Relaxed surfaces of TmMn6Ge6 (P6/mmm)

Miller indices refer to the conventional cell with roughly a = 5.2 Å, c = 8.1 Å. A slab's termination, or an adsorbate's site, needn't be the most stable one. Unless it was free, the lattice is the bulk crystal's, which may come from another functional.

A (0001) slab (12 Ge, 12 Mn and 2 Tm atoms, net moment 2.6 μB), relaxed in r2SCAN with the first 13 atoms held:
26
Lattice="5.1625 0 0 -2.5813 4.4709 0 0 0 30.2667" pbc="T T F"
Ge 2.581 1.49 6.271
Ge 0 2.981 6.271
Ge 0 0 7.705
Mn 2.581 0 8.393
Mn -1.291 2.235 8.393
Mn 1.291 2.235 8.393
Tm 0 0 10.46
Ge 2.581 1.49 10.46
Ge 0 2.981 10.46
Mn 2.581 0 12.497
Mn -1.291 2.235 12.497
Mn 1.291 2.235 12.497
Ge 0 0 13.247
Ge 2.581 1.49 14.524
Ge 0 2.981 14.524
Ge 0 0 15.792
Mn 2.581 0 16.547
Mn -1.291 2.235 16.547
Mn 1.291 2.235 16.547
Tm 0 0 18.56
Ge 2.581 1.49 18.581
Ge 0 2.981 18.581
Mn 2.581 0 20.672
Mn -1.291 2.235 20.672
Mn 1.291 2.235 20.672
Ge 0 0 21.401

A (0001) slab (12 Ge, 12 Mn and 2 Tm atoms, net moment 2.4 μB), relaxed in r2SCAN with the first 13 atoms held:
26
Lattice="5.1625 0 0 -2.5813 4.4709 0 0 0 30.2667" pbc="T T F"
Ge 0 0 6.37
Mn 2.581 0 7.099
Mn -1.291 2.235 7.099
Mn 1.291 2.235 7.099
Tm 0 0 9.21
Ge 2.581 1.49 9.191
Ge 0 2.981 9.191
Mn 2.581 0 11.225
Mn -1.291 2.235 11.225
Mn 1.291 2.235 11.225
Ge 0 0 11.975
Ge 2.581 1.49 13.247
Ge 0 2.981 13.247
Ge 0 0 14.504
Mn 2.581 0 15.283
Mn -1.291 2.235 15.283
Mn 1.291 2.235 15.283
Tm 0 0 17.256
Ge 2.581 1.49 17.331
Ge 0 2.981 17.331
Mn 2.581 0 19.388
Mn -1.291 2.235 19.388
Mn 1.291 2.235 19.388
Ge 0 0 20.023
Ge 2.581 1.49 21.501
Ge 0 2.981 21.501

A (0001) slab with N added as an adsorbate (36 Ge, 36 Mn, 1 N and 6 Tm atoms, net moment 5.2 μB), relaxed in r2SCAN with the first 39 atoms held:
79
Lattice="0 8.9418 0 -7.7438 4.4709 0 0 0 30.2667" pbc="T T F"
Ge -2.581 1.49 6.271
Ge -5.163 2.981 6.271
Ge 0 2.981 6.271
Ge -5.163 5.961 6.271
Ge 0 5.961 6.271
Ge -2.581 7.451 6.271
Ge 0 0 7.705
Ge -2.581 4.471 7.705
Ge -5.163 8.942 7.705
Mn -3.872 2.235 8.393
Mn -1.291 2.235 8.393
Mn -5.163 4.471 8.393
Mn 0 4.471 8.393
Mn -6.453 6.706 8.393
Mn -3.872 6.706 8.393
Mn -1.291 6.706 8.393
Mn -2.581 8.942 8.393
Mn -6.453 11.177 8.393
Tm 0 0 10.46
Ge -2.581 1.49 10.46
Ge -5.163 2.981 10.46
Ge 0 2.981 10.46
Tm -2.581 4.471 10.46
Ge -5.163 5.961 10.46
Ge 0 5.961 10.46
Ge -2.581 7.451 10.46
Tm -5.163 8.942 10.46
Mn -3.872 2.235 12.497
Mn -1.291 2.235 12.497
Mn -5.163 4.471 12.497
Mn 0 4.471 12.497
Mn -6.453 6.706 12.497
Mn -3.872 6.706 12.497
Mn -1.291 6.706 12.497
Mn -2.581 8.942 12.497
Mn -6.453 11.177 12.497
Ge 0 0 13.247
Ge -2.581 4.471 13.247
Ge -5.163 8.942 13.247
Ge 0.001 2.981 14.525
Ge -5.166 5.959 14.526
Ge -0.003 5.959 14.526
Ge -2.585 7.444 14.525
Ge -2.585 10.43 14.524
Ge -5.17 11.923 14.525
Ge -2.589 4.467 15.795
Ge -5.171 8.937 15.795
Ge -0.007 8.937 15.795
Mn -1.297 2.232 16.537
Mn -2.589 8.936 16.537
Mn -3.88 11.174 16.537
Mn -5.17 4.469 16.554
Mn -0.008 4.469 16.554
Mn -6.458 6.7 16.554
Mn -3.881 6.701 16.555
Mn -1.296 6.7 16.554
Mn -6.463 11.172 16.555
Ge -2.59 10.427 18.533
Ge -0.022 2.968 18.574
Tm -2.591 4.468 18.567
Ge -5.172 5.957 18.598
Ge -0.008 5.956 18.598
Ge -2.591 7.462 18.574
Tm -5.173 8.936 18.568
Tm -0.008 8.935 18.567
Ge -5.159 11.909 18.574
Mn -1.336 2.209 20.637
Mn -2.589 8.977 20.638
Mn -3.845 11.153 20.638
Mn -5.107 4.43 20.692
Mn -0.081 4.429 20.693
Mn -6.53 6.657 20.693
Mn -3.886 6.78 20.696
Mn -1.299 6.775 20.692
Mn -6.397 11.128 20.696
Ge -2.595 4.642 21.4
Ge -5.326 8.847 21.403
Ge -7.603 13.316 21.4
N -2.591 10.426 21.714

A (0001) slab with O added as an adsorbate (36 Ge, 36 Mn, 1 O and 6 Tm atoms, net moment 6.2 μB), relaxed in r2SCAN with the first 39 atoms held:
79
Lattice="0 8.9418 0 -7.7438 4.4709 0 0 0 30.2667" pbc="T T F"
Ge -2.581 1.49 6.271
Ge -5.163 2.981 6.271
Ge 0 2.981 6.271
Ge -5.163 5.961 6.271
Ge 0 5.961 6.271
Ge -2.581 7.451 6.271
Ge 0 0 7.705
Ge -2.581 4.471 7.705
Ge -5.163 8.942 7.705
Mn -3.872 2.235 8.393
Mn -1.291 2.235 8.393
Mn -5.163 4.471 8.393
Mn 0 4.471 8.393
Mn -6.453 6.706 8.393
Mn -3.872 6.706 8.393
Mn -1.291 6.706 8.393
Mn -2.581 8.942 8.393
Mn -6.453 11.177 8.393
Tm 0 0 10.46
Ge -2.581 1.49 10.46
Ge -5.163 2.981 10.46
Ge 0 2.981 10.46
Tm -2.581 4.471 10.46
Ge -5.163 5.961 10.46
Ge 0 5.961 10.46
Ge -2.581 7.451 10.46
Tm -5.163 8.942 10.46
Mn -3.872 2.235 12.497
Mn -1.291 2.235 12.497
Mn -5.163 4.471 12.497
Mn 0 4.471 12.497
Mn -6.453 6.706 12.497
Mn -3.872 6.706 12.497
Mn -1.291 6.706 12.497
Mn -2.581 8.942 12.497
Mn -6.453 11.177 12.497
Ge 0 0 13.247
Ge -2.581 4.471 13.247
Ge -5.163 8.942 13.247
Ge -2.581 1.49 14.521
Ge -5.171 2.985 14.526
Ge -5.163 5.961 14.529
Ge 0 5.961 14.529
Ge -2.581 7.442 14.526
Ge -7.735 7.456 14.526
Ge -7.742 4.47 15.797
Ge -2.581 4.473 15.797
Ge -5.164 8.941 15.797
Mn -3.874 2.237 16.532
Mn -1.289 2.237 16.532
Mn -2.581 8.939 16.532
Mn -5.16 4.474 16.562
Mn -0.003 4.474 16.562
Mn -6.452 6.703 16.562
Mn -3.876 6.707 16.562
Mn -1.287 6.707 16.562
Mn -6.454 11.174 16.562
Ge -2.581 1.49 18.517
Ge -5.142 2.969 18.59
Ge -0.021 2.969 18.59
Tm -7.743 4.47 18.568
Tm -2.581 4.472 18.568
Ge -5.163 5.961 18.604
Ge 0 5.961 18.604
Ge -2.581 7.475 18.59
Tm -5.163 8.941 18.568
Mn -3.84 2.217 20.626
Mn -1.323 2.217 20.626
Mn -2.581 8.979 20.626
Mn -5.099 4.437 20.705
Mn -0.063 4.437 20.705
Mn -6.514 6.668 20.705
Mn -3.874 6.778 20.705
Mn -1.288 6.778 20.705
Mn -6.392 11.139 20.705
Ge -7.603 4.39 21.401
Ge -2.581 4.634 21.401
Ge -5.303 8.86 21.401
O -2.581 1.49 21.791

A (0001) slab (36 Ge, 36 Mn and 6 Tm atoms, net moment 7.8 μB), relaxed in r2SCAN with the first 39 atoms held:
78
Lattice="0 8.9418 0 -7.7438 4.4709 0 0 0 30.2667" pbc="T T F"
Ge -2.581 1.49 6.271
Ge -5.163 2.981 6.271
Ge 0 2.981 6.271
Ge -5.163 5.961 6.271
Ge 0 5.961 6.271
Ge -2.581 7.451 6.271
Ge 0 0 7.705
Ge -2.581 4.471 7.705
Ge -5.163 8.942 7.705
Mn -3.872 2.235 8.393
Mn -1.291 2.235 8.393
Mn -5.163 4.471 8.393
Mn 0 4.471 8.393
Mn -6.453 6.706 8.393
Mn -3.872 6.706 8.393
Mn -1.291 6.706 8.393
Mn -2.581 8.942 8.393
Mn -6.453 11.177 8.393
Tm 0 0 10.46
Ge -2.581 1.49 10.46
Ge -5.163 2.981 10.46
Ge 0 2.981 10.46
Tm -2.581 4.471 10.46
Ge -5.163 5.961 10.46
Ge 0 5.961 10.46
Ge -2.581 7.451 10.46
Tm -5.163 8.942 10.46
Mn -3.872 2.235 12.497
Mn -1.291 2.235 12.497
Mn -5.163 4.471 12.497
Mn 0 4.471 12.497
Mn -6.453 6.706 12.497
Mn -3.872 6.706 12.497
Mn -1.291 6.706 12.497
Mn -2.581 8.942 12.497
Mn -6.453 11.177 12.497
Ge 0 0 13.247
Ge -2.581 4.471 13.247
Ge -5.163 8.942 13.247
Ge -2.581 1.49 14.526
Ge -5.162 2.981 14.526
Ge 0 2.981 14.526
Ge -5.163 5.961 14.526
Ge 0 5.961 14.526
Ge -2.581 7.452 14.526
Ge 0 0 15.796
Ge -2.581 4.471 15.796
Ge -5.162 8.942 15.796
Mn -3.871 2.235 16.551
Mn -1.291 2.235 16.551
Mn -5.163 4.471 16.551
Mn 0.001 4.471 16.551
Mn -6.453 6.707 16.551
Mn -3.872 6.706 16.551
Mn -1.291 6.706 16.551
Mn -2.581 8.942 16.551
Mn -6.454 11.178 16.551
Tm 0.001 0 18.563
Ge -2.581 1.49 18.585
Ge -5.161 2.98 18.582
Ge -0.001 2.98 18.582
Tm -2.581 4.472 18.563
Ge -5.163 5.961 18.585
Ge 0 5.961 18.585
Ge -2.581 7.453 18.582
Tm -5.163 8.941 18.563
Mn -3.876 2.238 20.679
Mn -1.286 2.238 20.679
Mn -5.162 4.465 20.679
Mn 0 4.465 20.679
Mn -6.458 6.709 20.679
Mn -3.867 6.709 20.679
Mn -1.295 6.709 20.679
Mn -2.581 8.936 20.679
Mn -6.448 11.18 20.679
Ge -0.002 0.001 21.406
Ge -2.581 4.469 21.406
Ge -5.161 8.943 21.406
